Relaxed structures from a DFT study of the aqueous cleavage of the Al-O bond of Al(OH)2(H2O)-OAl(OH)2(H2O) (a cluster model of Al2O3) by NH3; 3 further explicit waters

They can include metastable forms and fragments. Learned potentials proposed many of the starting structures.

The reactants' complex (2 Al, 17 H, 1 N and 10 O atoms, singlet), relaxed in B3LYP-D4 in a continuum of water:
30
pbc="F F F"
O -3.23 0.558 -0.524
Al -1.856 0.724 0.553
O -2.112 0.106 2.183
O -1.133 2.327 0.653
O -0.586 -0.258 -0.277
Al -0.306 -0.598 -2.038
O 0.48 -2.164 -2.235
O -1.882 -0.514 -2.788
O 0.847 0.656 -2.491
N 1.497 2.108 -0.224
O 0.111 -0.844 3.407
O 2.299 -2.705 -0.298
O 1.614 -0.486 1.15
H -3.97 1.173 -0.442
H -2.801 -0.564 2.297
H -1.456 2.958 1.309
H -0.721 -0.475 3.002
H -0.096 -2.937 -2.312
H -2.55 -0.122 -2.189
H 0.549 2.364 0.149
H 0.247 -0.367 0.281
H 2.114 2.924 -0.265
H 1.89 1.383 0.395
H 1.369 1.675 -1.173
H 0.318 -0.255 4.147
H 1.356 0.569 -3.308
H 1.661 -2.531 -1.044
H 3.178 -2.684 -0.705
H 1.211 -0.696 2.027
H 1.957 -1.327 0.76

The products' complex (2 Al, 17 H, 1 N and 10 O atoms, singlet), relaxed in B3LYP-D4 in a continuum of water:
30
pbc="F F F"
O 1.168 -0.607 -1.27
Al -0.482 -0.661 -2.082
O -0.346 0.07 -3.66
O -0.794 -2.396 -2.008
O -1.627 0.316 -1.192
Al 0.998 2.037 1.096
O 0.544 0.623 2.048
O 1.996 1.624 -0.301
O 1.613 3.278 2.15
N -0.618 2.603 0.195
O 1.368 -1.793 1.034
O -1.91 -0.578 1.479
O -1.02 -3.095 0.582
H 1.275 -1.17 -0.429
H 0.273 -0.314 -4.294
H 0.626 0.692 3.01
H -1.54 -2.732 -2.525
H -1.672 -1.509 1.281
H 2.955 1.579 -0.177
H -1.857 -0.023 -0.3
H 1.998 4.074 1.759
H -0.993 1.836 -0.409
H -0.464 3.416 -0.411
H -1.368 2.86 0.844
H 0.56 -2.357 1.027
H 1.524 0.307 -0.982
H -1.055 -0.149 1.718
H 1.098 -0.963 1.502
H -0.984 -2.945 -0.403
H -1.268 -4.021 0.718

An intermediate (2 Al, 17 H, 1 N and 10 O atoms, singlet), relaxed in B3LYP-D4 in a continuum of water:
30
pbc="F F F"
O 0.728 -0.759 -2.235
Al -1.039 -0.695 -2.175
O -1.899 -0.666 -3.693
O -1.602 -2.041 -1.2
O -1.224 0.896 -1.332
Al -0.388 1.653 0.25
O -1.3 0.611 1.379
O 1.231 0.943 -0.374
O -0.826 3.318 -0.162
N 0.645 2.389 1.849
O 2.694 -0.144 1.52
O 0.415 -1.266 2.394
O -0.017 -3.292 0.557
H 1.169 -1.619 -2.195
H -1.736 0.07 -4.298
H -1.965 0.056 0.951
H -2.528 -2.314 -1.24
H -0.224 -0.577 2.073
H 1.156 0.258 -1.123
H -2.029 1.376 -1.578
H -1.295 3.476 -0.991
H 0.019 2.935 2.448
H 1.405 3.021 1.58
H 1.061 1.67 2.448
H 1.914 -0.632 1.91
H 1.869 0.559 0.305
H 0.282 -2.021 1.77
H 3.302 -0.83 1.206
H -0.606 -2.851 -0.116
H 0.79 -3.522 0.073
